Relaxed structures from a DFT study of these cases:
- an O vacancy with added H near the interface of amorphous Al2O3 on bixbyite In2O3(001)
- an O vacancy near the interface of amorphous Al2O3 on bixbyite In2O3(001)

They can include metastable forms and reference structures, such as a clean host or a free molecule. Learned potentials proposed many of the starting structures, and made any amorphous part.

A periodic cell (Al44HIn48O137, charge +3), relaxed in r2SCAN:
230
Lattice="10.1571 0 0 0 10.1571 0 0 0 26.5713" pbc="T T T"
O 6.536 4.072 0.096
O 1.989 4.513 0.325
O 3.897 9.479 0.331
In 2.691 7.793 0.966
In 7.894 2.713 1.12
In 0.097 4.969 1.108
In 0.223 9.846 1.073
In 5.305 0.579 1.244
In 7.614 7.764 1.152
In 2.726 2.773 1.26
In 5.362 5.438 1.266
O 9.323 1.254 2.09
O 1.209 6.452 2.144
O 6.317 9.106 2.136
O 4.224 4.032 2.234
O 4.014 6.797 2.338
O 1.726 9.178 2.415
O 8.749 4.143 2.489
O 6.801 6.349 2.53
O 9.083 8.672 2.469
O 3.678 1.329 2.552
O 6.516 1.753 2.62
O 1.383 3.63 2.702
In 7.827 0.13 3.319
In 2.663 5.25 3.311
In 0.478 7.765 3.65
In 9.979 2.676 3.685
In 5.516 7.769 3.664
In 4.926 2.674 3.764
In 2.663 0.156 3.993
In 7.787 5.226 4.059
O 1.341 1.694 4.843
O 6.439 3.682 4.836
O 9.101 6.813 4.811
O 3.999 8.724 4.774
O 8.739 1.266 4.874
O 3.652 4.141 4.908
O 1.726 6.351 4.89
O 6.787 9.2 4.861
O 6.308 6.443 5.24
O 1.242 9.106 5.216
O 4.093 1.338 5.287
O 9.197 4.029 5.269
In 0.141 0.485 6.212
In 2.673 2.706 6.207
In 7.769 2.69 6.216
In 5.205 4.906 6.221
In 0.146 5.586 6.207
In 2.657 7.778 6.208
In 7.741 7.778 6.195
In 5.217 9.961 6.197
O 6.327 1.353 7.187
O 1.247 4.044 7.205
O 4.086 6.442 7.209
O 9.172 9.112 7.196
O 1.701 1.277 7.597
O 6.773 4.115 7.563
O 8.71 6.359 7.567
O 6.395 8.739 7.636
O 3.622 9.204 7.571
O 9.091 1.714 7.651
O 3.999 3.665 7.676
O 1.317 6.823 7.665
In 7.739 0.148 8.377
In 2.659 5.243 8.391
In 0.484 2.685 8.731
In 5.55 2.693 8.731
In 4.833 7.803 8.738
In 9.911 7.772 8.75
In 2.653 0.162 9.105
In 7.727 5.247 9.068
O 9.101 3.655 9.85
O 6.768 1.242 9.945
O 4.009 1.731 9.921
O 6.361 6.832 9.878
O 1.276 8.754 9.927
O 1.704 4.125 9.972
O 3.579 6.382 9.966
O 8.674 9.206 9.972
O 6.347 4.054 10.313
O 1.23 1.346 10.398
O 9.117 6.429 10.361
O 4.053 9.15 10.376
In 7.774 2.665 11.199
In 0.125 4.877 11.225
In 5.155 5.58 11.21
In 5.192 0.547 11.302
In 2.678 2.702 11.282
In 2.611 7.804 11.277
In 7.671 7.792 11.277
In 0.076 9.955 11.309
O 4.102 4.049 12.204
O 1.166 6.407 12.308
O 9.166 1.325 12.397
O 6.228 9.148 12.358
O 6.427 1.86 12.638
O 8.796 4.027 12.604
O 1.353 3.625 12.739
O 6.616 6.373 12.658
O 3.902 6.88 12.707
O 9.002 8.726 12.701
O 3.65 1.353 12.818
O 1.603 9.126 12.783
In 7.649 0.169 13.443
In 2.638 5.273 13.37
In 10.054 2.647 13.825
In 0.298 7.641 13.813
In 5.354 7.787 13.847
In 4.888 2.79 13.873
In 7.662 5.082 13.906
In 2.642 0.119 14.147
O 8.835 6.562 14.725
O 3.726 4.354 14.842
O 1.099 1.285 15.022
O 7.084 8.822 14.988
O 4.2 9.172 14.981
O 6.518 3.716 15.064
O 5.974 1.264 15.186
O 8.627 0.861 15.287
O 1.843 6.323 15.251
O 8.996 3.47 15.5
O 6.167 6.359 15.505
Al 7.465 2.204 15.743
O 0.431 8.68 15.675
H 6.843 9.387 15.747
Al 7.669 7.336 15.77
Al 10.142 0.21 15.982
Al 4.809 0.289 16.092
O 3.387 1.294 16.257
O 1.401 3.791 16.276
Al 2.845 4.939 16.277
Al 6.01 4.822 16.405
Al 1.878 2.079 16.732
Al 9.913 4.456 16.706
Al 1.196 7.163 16.73
O 4.565 4.17 17.15
O 9.875 6.186 17.215
O 7.556 4.86 17.391
O 7.591 7.793 17.43
O 0.597 0.98 17.5
O 7.248 2.074 17.503
O 5.704 9.806 17.458
O 2.549 6.022 17.67
O 1.367 8.399 18.046
Al 8.125 6.361 18.342
O 2.376 2.818 18.405
O 9.693 3.766 18.381
Al 4.135 3.168 18.534
Al 7.931 3.375 18.495
Al 6.036 8.193 18.562
Al 6.505 0.801 18.671
O 4.227 7.855 18.814
Al 2.776 8.72 19.142
O 6.508 6.546 19.238
Al 0.807 0.706 19.285
O 4.957 1.729 19.276
Al 1.058 3.603 19.385
Al 3.227 6.093 19.374
Al 0.332 7.928 19.434
O 2.541 0.237 19.612
O 6.815 9.422 19.61
O 6.813 3.887 19.695
O 4.202 4.509 19.674
O 9.149 6.854 19.744
O 9.835 9.541 19.8
O 7.73 1.487 19.949
O 0.378 2.164 20.224
O 1.767 5.009 20.179
O 1.911 7.473 20.236
Al 5.997 5.366 20.512
Al 3.996 0.976 20.746
Al 8.207 9.862 20.723
Al 6.546 2.588 20.938
O 4.28 6.381 21.052
Al 3.79 4.134 21.444
O 3.137 2.424 21.484
Al 8.577 6.762 21.477
Al 9.343 2.285 21.635
O 5.599 1.232 21.701
O 7.281 5.676 21.748
Al 1.689 6.098 21.74
O 3.754 9.508 21.729
O 5.496 3.973 21.786
O 7.891 8.387 21.841
O 9.127 0.571 22.067
O 7.826 3.004 22.07
O 10.092 6.104 22.137
Al 4.04 7.738 22.192
O 0.213 3.407 22.536
O 2.56 4.646 22.598
Al 1.879 2.838 22.842
O 2.446 7.338 22.836
O 1.492 0.973 22.917
Al 6.957 4.256 23.101
Al 2.946 0.009 23.176
Al 0.012 0.081 23.426
Al 6.947 8.32 23.404
Al 5.75 1.201 23.475
Al 10.001 4.916 23.515
O 5.237 7.752 23.489
O 0.134 8.566 23.941
O 6.91 10.045 24
O 4.112 0.958 24.077
O 6.187 2.752 24.136
O 8.443 4.661 24.197
O 6.142 5.413 24.172
O 7.977 7.362 24.434
O 1.704 3.175 24.61
O 0.937 5.855 24.588
Al 1.787 7.711 24.554
O 2.534 9.354 24.627
O 9.522 1.077 24.792
Al 4.857 6.367 24.916
Al 2.379 4.892 25.246
O 4.147 4.592 25.323
Al 7.496 5.779 25.309
Al 7.948 0.387 25.393
Al 9.462 7.792 25.41
O 3.164 6.816 25.459
Al 0.508 2.268 25.595
Al 5.314 3.274 25.583
Al 3.255 0.485 25.74
O 6.044 6.752 26.301
O 0.906 8.091 26.311
O 8.623 9.168 26.307
O 4.25 2.014 26.421
O 1.626 1.174 26.524
O 6.951 1.22 26.508
O 9.621 3.25 26.558
O 8.819 6.356 26.552

A periodic cell (Al44HIn48O137, charge +3), relaxed in r2SCAN:
230
Lattice="10.1571 0 0 0 10.1571 0 0 0 26.5713" pbc="T T T"
O 6.523 4.069 0.089
O 1.973 4.507 0.306
O 3.887 9.475 0.328
In 2.683 7.789 0.966
In 7.88 2.709 1.115
In 0.089 4.965 1.105
In 7.609 7.762 1.147
In 0.214 9.842 1.067
In 5.294 0.576 1.241
In 2.714 2.776 1.254
In 5.359 5.438 1.268
O 9.315 1.253 2.079
O 1.204 6.453 2.134
O 6.312 9.105 2.126
O 4.214 4.032 2.222
O 4.01 6.796 2.334
O 1.72 9.18 2.405
O 3.67 1.333 2.541
O 8.738 4.143 2.481
O 6.797 6.351 2.523
O 9.077 8.671 2.46
O 6.507 1.753 2.611
O 1.372 3.637 2.69
In 7.822 0.131 3.312
In 2.657 5.253 3.305
In 0.473 7.768 3.642
In 9.972 2.68 3.675
In 5.511 7.773 3.658
In 4.919 2.679 3.757
In 2.655 0.162 3.984
In 7.785 5.232 4.053
O 1.338 1.705 4.83
O 6.434 3.691 4.821
O 9.096 6.82 4.8
O 3.994 8.733 4.754
O 6.782 9.204 4.848
O 8.735 1.273 4.861
O 3.647 4.146 4.896
O 1.72 6.358 4.877
O 6.306 6.45 5.229
O 1.236 9.115 5.202
O 4.085 1.346 5.275
O 9.197 4.036 5.256
In 0.139 0.498 6.202
In 2.67 2.714 6.201
In 7.768 2.701 6.202
In 5.203 4.915 6.211
In 0.144 5.593 6.198
In 2.654 7.787 6.192
In 7.736 7.786 6.187
In 5.213 9.971 6.184
O 6.325 1.366 7.161
O 1.243 4.053 7.198
O 4.082 6.452 7.186
O 9.168 9.124 7.174
O 6.781 4.129 7.547
O 3.616 9.216 7.543
O 1.693 1.29 7.585
O 9.093 1.734 7.638
O 8.711 6.367 7.554
O 1.316 6.833 7.646
O 6.393 8.754 7.622
O 4.002 3.679 7.659
In 7.738 0.168 8.356
In 2.656 5.252 8.378
In 0.481 2.7 8.732
In 5.56 2.711 8.713
In 4.827 7.813 8.716
In 9.914 7.785 8.729
In 2.646 0.171 9.084
In 7.743 5.248 9.061
O 6.364 6.828 9.834
O 6.783 1.281 9.912
O 4.004 1.746 9.881
O 9.109 3.661 9.879
O 3.576 6.392 9.937
O 1.266 8.768 9.905
O 8.681 9.223 9.938
O 1.701 4.144 9.97
O 6.364 4.06 10.3
O 9.136 6.439 10.348
O 4.035 9.161 10.335
O 1.225 1.366 10.387
In 5.199 0.567 11.242
In 7.778 2.679 11.222
In 0.133 4.89 11.245
In 5.168 5.585 11.177
In 2.603 7.813 11.245
In 7.668 7.81 11.225
In 2.691 2.713 11.268
In 0.058 9.984 11.286
O 4.121 4.05 12.165
O 6.239 9.166 12.205
O 9.138 1.318 12.418
O 1.167 6.413 12.356
O 6.428 1.845 12.613
O 6.651 6.38 12.615
O 3.925 6.881 12.635
O 1.377 3.633 12.745
O 8.811 4.067 12.666
O 8.993 8.73 12.669
O 1.604 9.162 12.729
O 3.673 1.356 12.78
In 2.706 5.266 13.362
In 7.588 0.122 13.501
In 5.354 7.85 13.735
In 10.077 2.62 13.803
In 0.29 7.722 13.76
In 4.948 2.762 13.856
In 7.676 5.179 13.938
In 2.671 0.124 14.113
O 3.853 4.311 14.801
O 6.847 8.841 14.847
O 8.791 6.707 14.891
O 1.16 1.283 15.016
O 4.152 9.136 14.951
O 6.643 3.7 15.066
O 6.036 1.285 15.17
O 2.126 6.301 15.231
O 8.692 0.8 15.31
O 6.129 6.312 15.499
O 9.105 3.399 15.555
O 0.633 8.67 15.628
Al 7.54 2.158 15.755
Al 7.421 7.529 15.751
Al 0.069 0.186 15.961
Al 4.936 0.189 16.023
H 9.537 6.374 16.037
O 3.505 1.247 16.243
O 1.583 3.723 16.26
Al 3.002 4.903 16.252
Al 6.052 4.778 16.369
Al 2.009 2.005 16.727
Al 10.117 4.287 16.693
Al 1.482 7.178 16.659
O 10.113 6.094 16.863
O 4.611 4.144 17.143
O 7.554 4.889 17.436
O 0.672 0.949 17.488
O 7.297 2.077 17.524
O 7.506 7.772 17.463
O 5.632 9.815 17.546
O 2.632 5.997 17.663
O 1.372 8.341 18.045
O 2.431 2.783 18.431
O 9.77 3.794 18.378
Al 7.844 6.358 18.442
Al 4.177 3.163 18.54
Al 7.981 3.404 18.489
Al 5.939 8.263 18.597
Al 6.515 0.806 18.682
O 4.16 7.852 18.881
Al 2.717 8.713 19.223
Al 0.793 0.69 19.276
O 5.003 1.764 19.329
O 6.346 6.588 19.323
Al 1.119 3.564 19.415
Al 3.27 6.089 19.374
Al 0.277 7.894 19.393
O 2.519 0.239 19.639
O 6.795 9.427 19.647
O 6.873 3.901 19.714
O 4.26 4.519 19.666
O 9.098 6.782 19.656
O 9.805 9.515 19.759
O 7.746 1.473 19.978
O 0.363 2.143 20.208
O 1.833 4.985 20.185
O 1.819 7.469 20.269
Al 5.96 5.32 20.55
Al 8.202 9.85 20.73
Al 3.986 0.987 20.763
Al 6.525 2.57 20.931
O 4.192 6.342 21.1
Al 3.749 4.165 21.442
O 3.112 2.443 21.47
Al 8.569 6.729 21.459
Al 9.309 2.265 21.613
O 5.58 1.221 21.718
O 7.264 5.662 21.748
Al 1.692 6.117 21.738
O 3.736 9.495 21.728
O 5.466 3.956 21.785
O 7.905 8.356 21.825
O 9.134 0.548 22.06
O 7.796 2.974 22.084
O 10.085 6.083 22.102
Al 4.021 7.734 22.215
O 0.191 3.394 22.5
O 2.528 4.648 22.624
Al 1.854 2.833 22.836
O 1.487 0.968 22.914
O 2.425 7.352 22.852
Al 6.947 4.227 23.116
Al 2.934 10.155 23.182
Al 0.009 0.075 23.429
Al 6.951 8.302 23.394
Al 5.743 1.187 23.485
Al 9.996 4.9 23.499
O 5.238 7.74 23.482
O 0.12 8.561 23.941
O 6.911 10.029 23.99
O 4.103 0.945 24.079
O 6.174 2.741 24.142
O 8.439 4.648 24.188
O 6.134 5.399 24.17
O 7.973 7.343 24.427
O 1.663 3.176 24.597
O 0.911 5.859 24.579
Al 1.771 7.711 24.565
O 2.515 9.355 24.635
O 9.51 1.071 24.789
Al 4.847 6.349 24.917
Al 2.36 4.89 25.226
O 4.128 4.582 25.303
Al 7.489 5.765 25.308
Al 7.94 0.374 25.39
Al 9.453 7.775 25.406
O 3.153 6.808 25.452
Al 0.488 2.265 25.596
Al 5.296 3.27 25.583
Al 3.242 0.483 25.744
O 6.033 6.743 26.293
O 0.896 8.081 26.308
O 8.615 9.156 26.299
O 4.236 2.01 26.416
O 1.613 1.175 26.519
O 6.939 1.211 26.499
O 8.807 6.346 26.549
O 9.602 3.25 26.555

A periodic cell (Al44HIn48O137, charge +3), relaxed in r2SCAN:
230
Lattice="10.1571 0 0 0 10.1571 0 0 0 26.5713" pbc="T T T"
O 6.526 4.05 0.094
O 1.986 4.493 0.324
O 3.894 9.453 0.324
In 2.684 7.774 0.958
In 7.89 2.696 1.11
In 0.093 4.948 1.107
In 7.611 7.75 1.146
In 0.217 9.829 1.065
In 5.296 0.564 1.238
In 2.72 2.752 1.256
In 5.355 5.425 1.259
O 9.318 1.242 2.082
O 1.2 6.44 2.136
O 6.313 9.095 2.124
O 4.213 4.02 2.224
O 4.007 6.785 2.331
O 1.721 9.166 2.405
O 3.673 1.317 2.544
O 8.738 4.133 2.479
O 6.792 6.341 2.52
O 9.076 8.662 2.46
O 6.507 1.744 2.61
O 1.375 3.62 2.693
In 7.822 0.126 3.31
In 2.653 5.244 3.304
In 0.472 7.761 3.642
In 9.966 2.675 3.678
In 5.503 7.769 3.653
In 4.921 2.673 3.756
In 2.647 0.158 3.985
In 7.78 5.23 4.049
O 1.332 1.702 4.835
O 6.428 3.693 4.823
O 9.089 6.82 4.801
O 3.988 8.731 4.759
O 6.773 9.207 4.846
O 8.726 1.274 4.863
O 3.644 4.147 4.898
O 1.717 6.356 4.881
O 6.298 6.453 5.228
O 1.227 9.115 5.205
O 4.076 1.349 5.276
O 9.191 4.038 5.257
In 0.13 0.499 6.204
In 2.662 2.72 6.2
In 7.758 2.707 6.204
In 5.192 4.923 6.211
In 0.134 5.599 6.201
In 2.644 7.792 6.198
In 7.727 7.791 6.184
In 5.204 9.976 6.182
O 6.309 1.379 7.165
O 1.238 4.063 7.199
O 4.075 6.463 7.202
O 9.155 9.131 7.177
O 1.682 1.303 7.588
O 9.081 1.738 7.638
O 6.768 4.142 7.55
O 8.698 6.377 7.556
O 6.378 8.763 7.617
O 3.602 9.23 7.553
O 3.988 3.692 7.663
O 1.304 6.841 7.655
In 7.719 0.178 8.351
In 2.649 5.268 8.383
In 0.466 2.715 8.725
In 5.547 2.731 8.719
In 4.811 7.839 8.724
In 9.894 7.795 8.735
In 2.632 0.193 9.094
In 7.715 5.275 9.065
O 6.345 6.868 9.847
O 6.769 1.296 9.914
O 3.99 1.778 9.898
O 9.092 3.686 9.855
O 1.246 8.789 9.902
O 8.647 9.236 9.939
O 1.682 4.169 9.967
O 3.563 6.416 9.965
O 6.337 4.095 10.31
O 1.21 1.387 10.393
O 9.102 6.463 10.357
O 4.019 9.191 10.354
In 7.772 2.702 11.207
In 0.109 4.913 11.234
In 5.155 5.639 11.203
In 5.189 0.6 11.257
In 2.668 2.76 11.266
In 2.582 7.831 11.252
In 7.635 7.841 11.254
In 0.019 10.003 11.271
O 4.082 4.129 12.185
O 1.145 6.439 12.332
O 6.199 9.209 12.277
O 9.143 1.35 12.429
O 6.413 1.9 12.603
O 8.793 4.073 12.625
O 6.595 6.429 12.632
O 3.876 6.987 12.74
O 8.964 8.766 12.668
O 1.53 9.151 12.708
O 3.652 1.434 12.782
O 1.357 3.659 12.755
In 2.641 5.334 13.396
In 7.59 0.171 13.505
In 10.061 2.667 13.831
In 4.934 2.894 13.817
In 0.226 7.69 13.789
In 7.668 5.189 13.895
In 5.34 7.919 13.852
In 2.594 0.141 13.982
O 3.76 4.388 14.836
O 8.793 6.66 14.778
O 6.911 8.9 14.924
O 4.103 9.384 15.008
O 1.235 1.319 15.087
O 5.996 1.423 15.14
O 6.574 3.812 15.057
O 8.692 0.927 15.283
O 1.898 6.332 15.286
O 9.058 3.507 15.519
O 6.099 6.425 15.515
O 0.474 8.713 15.641
Al 7.523 2.294 15.734
Al 7.541 7.5 15.704
Al 0.037 0.241 15.982
Al 4.817 0.486 16.032
O 1.466 3.823 16.316
Al 2.914 4.974 16.302
Al 6.001 4.89 16.395
H 6.644 9.669 16.629
O 3.602 1.578 16.667
Al 9.986 4.481 16.711
Al 1.22 7.206 16.708
Al 1.905 2.107 16.788
O 4.572 4.229 17.173
O 9.923 6.207 17.222
O 5.955 9.968 17.27
O 7.555 4.919 17.377
O 7.599 7.828 17.413
O 0.62 0.977 17.513
O 7.313 2.131 17.507
O 2.608 6.053 17.711
O 1.402 8.42 18.024
Al 8.234 6.396 18.272
Al 4.085 3.009 18.399
O 9.68 3.808 18.384
O 2.29 2.799 18.48
Al 7.919 3.487 18.458
Al 6.163 8.128 18.641
Al 6.622 0.877 18.702
O 4.42 8.182 18.677
Al 2.862 8.7 19.069
O 5.007 1.652 19.25
Al 0.863 0.7 19.295
O 6.622 6.528 19.274
Al 0.989 3.577 19.416
Al 3.106 5.892 19.433
Al 0.42 7.927 19.447
O 6.92 9.45 19.538
O 2.575 0.201 19.614
O 6.806 3.873 19.702
O 4.088 4.322 19.675
O 9.214 6.869 19.728
O 9.903 9.528 19.831
O 7.787 1.485 20.01
O 0.36 2.132 20.246
O 1.647 5.004 20.193
O 2.021 7.439 20.177
Al 6.019 5.362 20.524
Al 4.037 0.884 20.716
Al 8.265 9.842 20.728
O 4.342 6.383 20.896
Al 6.569 2.575 20.951
Al 3.82 3.933 21.426
Al 8.588 6.737 21.442
O 3.156 2.276 21.53
Al 9.324 2.244 21.638
O 5.627 1.199 21.692
O 3.782 9.456 21.724
O 5.512 3.951 21.789
O 7.296 5.656 21.766
Al 1.674 5.998 21.79
O 7.891 8.359 21.811
O 9.13 0.536 22.097
O 7.833 2.991 22.096
O 10.077 6.061 22.146
Al 4.049 7.68 22.117
O 2.595 4.548 22.532
O 0.211 3.36 22.551
O 2.474 7.254 22.806
O 1.492 0.922 22.937
Al 1.873 2.767 22.851
Al 6.961 4.229 23.118
Al 2.968 10.133 23.156
Al 0.02 0.038 23.441
O 5.238 7.693 23.433
Al 6.945 8.28 23.379
Al 5.757 1.165 23.469
Al 9.977 4.867 23.521
O 0.145 8.516 23.928
O 6.908 10.003 23.995
O 4.123 0.92 24.077
O 6.183 2.72 24.133
O 8.435 4.626 24.225
O 6.142 5.383 24.176
O 7.975 7.338 24.426
O 0.964 5.796 24.547
Al 1.799 7.669 24.537
O 1.716 3.131 24.613
O 2.551 9.306 24.601
O 9.522 1.038 24.801
Al 4.852 6.339 24.897
Al 2.382 4.848 25.248
O 4.144 4.559 25.304
Al 7.488 5.762 25.314
Al 7.94 0.355 25.388
Al 9.46 7.768 25.404
O 3.165 6.783 25.451
Al 0.508 2.234 25.595
Al 5.31 3.244 25.579
Al 3.255 0.449 25.726
O 6.037 6.732 26.289
O 0.908 8.055 26.293
O 8.624 9.142 26.301
O 4.242 1.988 26.415
O 1.624 1.136 26.516
O 6.947 1.197 26.5
O 8.817 6.336 26.547
O 9.627 3.226 26.554

A periodic cell (Al44HIn48O137, charge +1), relaxed in r2SCAN:
230
Lattice="10.1571 0 0 0 10.1571 0 0 0 26.5713" pbc="T T T"
O 6.548 4.061 0.074
O 1.991 4.481 0.301
O 3.91 9.456 0.315
In 2.698 7.772 0.957
In 7.904 2.696 1.108
In 0.109 4.945 1.104
In 7.628 7.744 1.145
In 0.231 9.825 1.062
In 5.312 0.562 1.236
In 2.734 2.755 1.254
In 5.373 5.425 1.26
O 9.333 1.24 2.065
O 1.222 6.438 2.122
O 6.329 9.09 2.113
O 4.234 4.013 2.209
O 4.026 6.781 2.321
O 9.096 8.657 2.45
O 1.74 9.164 2.39
O 3.688 1.313 2.531
O 8.753 4.129 2.467
O 6.814 6.333 2.511
O 6.525 1.74 2.598
O 1.385 3.625 2.679
In 7.84 0.118 3.311
In 2.675 5.239 3.307
In 0.491 7.751 3.641
In 9.988 2.666 3.679
In 5.526 7.76 3.658
In 4.94 2.665 3.756
In 2.672 0.146 3.983
In 7.799 5.218 4.052
O 4.005 8.719 4.744
O 8.751 1.262 4.85
O 1.357 1.688 4.812
O 6.453 3.677 4.812
O 9.109 6.806 4.784
O 6.794 9.192 4.834
O 3.668 4.132 4.882
O 1.735 6.348 4.867
O 9.212 4.024 5.243
O 6.319 6.436 5.214
O 1.248 9.101 5.189
O 4.104 1.332 5.26
In 0.155 0.482 6.206
In 2.686 2.7 6.199
In 7.781 2.691 6.211
In 5.218 4.905 6.215
In 0.155 5.582 6.204
In 2.666 7.777 6.201
In 7.752 7.775 6.186
In 5.227 9.962 6.19
O 6.337 1.359 7.165
O 1.263 4.041 7.179
O 4.098 6.447 7.184
O 9.181 9.11 7.171
O 6.79 4.124 7.54
O 8.72 6.355 7.54
O 3.633 9.211 7.537
O 1.714 1.277 7.562
O 9.107 1.715 7.624
O 4.016 3.669 7.646
O 1.327 6.82 7.639
O 6.407 8.741 7.607
In 7.748 0.153 8.367
In 2.674 5.244 8.383
In 0.496 2.688 8.722
In 5.568 2.707 8.728
In 4.844 7.812 8.727
In 9.919 7.771 8.741
In 2.668 0.171 9.088
In 7.74 5.256 9.064
O 9.115 3.669 9.829
O 6.791 1.259 9.931
O 4.024 1.742 9.89
O 3.597 6.385 9.949
O 6.377 6.843 9.856
O 1.284 8.768 9.881
O 1.714 4.137 9.954
O 8.674 9.209 9.953
O 6.365 4.065 10.305
O 4.066 9.154 10.346
O 1.245 1.361 10.364
O 9.125 6.443 10.35
In 7.809 2.677 11.197
In 0.139 4.887 11.22
In 5.178 5.605 11.208
In 2.604 7.799 11.24
In 5.215 0.557 11.279
In 2.699 2.722 11.262
In 7.664 7.81 11.277
In 0.072 9.974 11.272
O 4.12 4.081 12.188
O 1.164 6.411 12.314
O 9.21 1.338 12.405
O 6.218 9.177 12.377
O 6.468 1.881 12.639
O 8.839 4.03 12.617
O 1.393 3.624 12.749
O 6.601 6.419 12.666
O 3.887 6.94 12.724
O 8.987 8.741 12.701
O 1.564 9.114 12.718
O 3.7 1.389 12.78
In 7.674 0.193 13.445
In 2.656 5.292 13.364
In 4.947 2.842 13.835
In 0.273 7.647 13.802
In 10.11 2.64 13.85
In 7.675 5.116 13.86
In 5.311 7.869 13.88
In 2.659 0.093 13.994
O 3.772 4.39 14.833
O 8.815 6.583 14.759
O 7.074 8.879 15.012
O 1.299 1.284 15.139
O 6.573 3.757 15.081
O 4.153 9.335 15.096
O 6.025 1.312 15.219
O 8.727 0.894 15.284
O 1.867 6.322 15.27
O 6.118 6.428 15.532
O 9.059 3.468 15.553
O 0.454 8.675 15.682
Al 7.533 2.233 15.755
Al 7.633 7.375 15.766
H 6.812 9.438 15.77
Al 0.071 0.217 15.997
Al 4.831 0.432 16.186
O 1.468 3.808 16.324
Al 2.897 4.973 16.276
Al 5.995 4.868 16.378
Al 9.986 4.475 16.715
Al 1.213 7.184 16.725
O 3.651 1.623 16.768
Al 1.927 2.101 16.81
O 4.56 4.255 17.159
O 9.901 6.199 17.237
O 7.538 4.899 17.384
O 7.606 7.806 17.438
O 0.633 0.973 17.537
O 7.305 2.073 17.528
O 5.759 9.827 17.475
O 2.562 6.049 17.678
O 1.385 8.406 18.059
Al 8.151 6.375 18.326
Al 4.097 3.018 18.376
Al 7.931 3.447 18.441
O 9.69 3.806 18.397
O 2.305 2.821 18.506
Al 6.059 8.188 18.561
Al 6.563 0.786 18.697
O 4.263 7.866 18.823
O 6.533 6.537 19.248
Al 2.796 8.692 19.154
Al 0.84 0.71 19.309
O 5.026 1.725 19.333
Al 1.016 3.609 19.426
Al 3.252 6.009 19.35
Al 0.351 7.926 19.44
O 2.572 0.216 19.633
O 4.19 4.403 19.623
O 6.845 9.389 19.626
O 6.866 3.866 19.709
O 9.163 6.855 19.747
O 9.864 9.536 19.828
O 7.755 1.427 20.016
O 0.353 2.152 20.247
O 1.76 5.014 20.181
O 1.914 7.474 20.259
Al 6.008 5.324 20.485
Al 4.021 0.943 20.744
Al 8.225 9.836 20.738
Al 6.528 2.546 20.916
O 4.281 6.327 21.016
Al 3.783 4.07 21.387
O 3.141 2.365 21.502
Al 8.576 6.733 21.464
Al 9.302 2.245 21.626
O 5.603 1.19 21.724
O 7.278 5.649 21.746
Al 1.694 6.077 21.724
O 3.77 9.463 21.73
O 5.488 3.941 21.766
O 7.903 8.355 21.85
O 9.129 0.536 22.098
O 7.798 2.967 22.08
O 10.091 6.072 22.13
Al 4.048 7.691 22.162
O 0.195 3.362 22.539
O 2.561 4.6 22.564
Al 1.873 2.804 22.823
O 2.466 7.292 22.837
O 1.503 0.935 22.92
Al 6.947 4.23 23.083
Al 2.962 10.131 23.168
Al 0.028 0.048 23.431
Al 6.951 8.287 23.399
Al 5.759 1.171 23.483
Al 9.996 4.881 23.5
O 5.242 7.713 23.467
O 0.141 8.528 23.931
O 6.914 10.009 24.007
O 4.124 0.915 24.084
O 6.183 2.727 24.136
O 8.44 4.634 24.188
O 6.141 5.383 24.163
O 7.978 7.329 24.431
Al 1.794 7.679 24.547
O 1.714 3.141 24.593
O 0.941 5.817 24.572
O 2.536 9.323 24.619
O 9.536 1.042 24.799
Al 4.857 6.339 24.901
Al 2.38 4.855 25.224
O 4.146 4.566 25.302
Al 7.493 5.743 25.306
Al 7.958 0.357 25.389
Al 9.466 7.756 25.4
O 3.168 6.789 25.451
Al 0.52 2.244 25.586
Al 5.316 3.257 25.575
Al 3.263 0.459 25.73
O 6.043 6.729 26.283
O 0.91 8.057 26.295
O 8.631 9.137 26.293
O 4.258 1.995 26.41
O 1.639 1.151 26.51
O 6.962 1.201 26.494
O 9.629 3.232 26.537
O 8.823 6.326 26.542
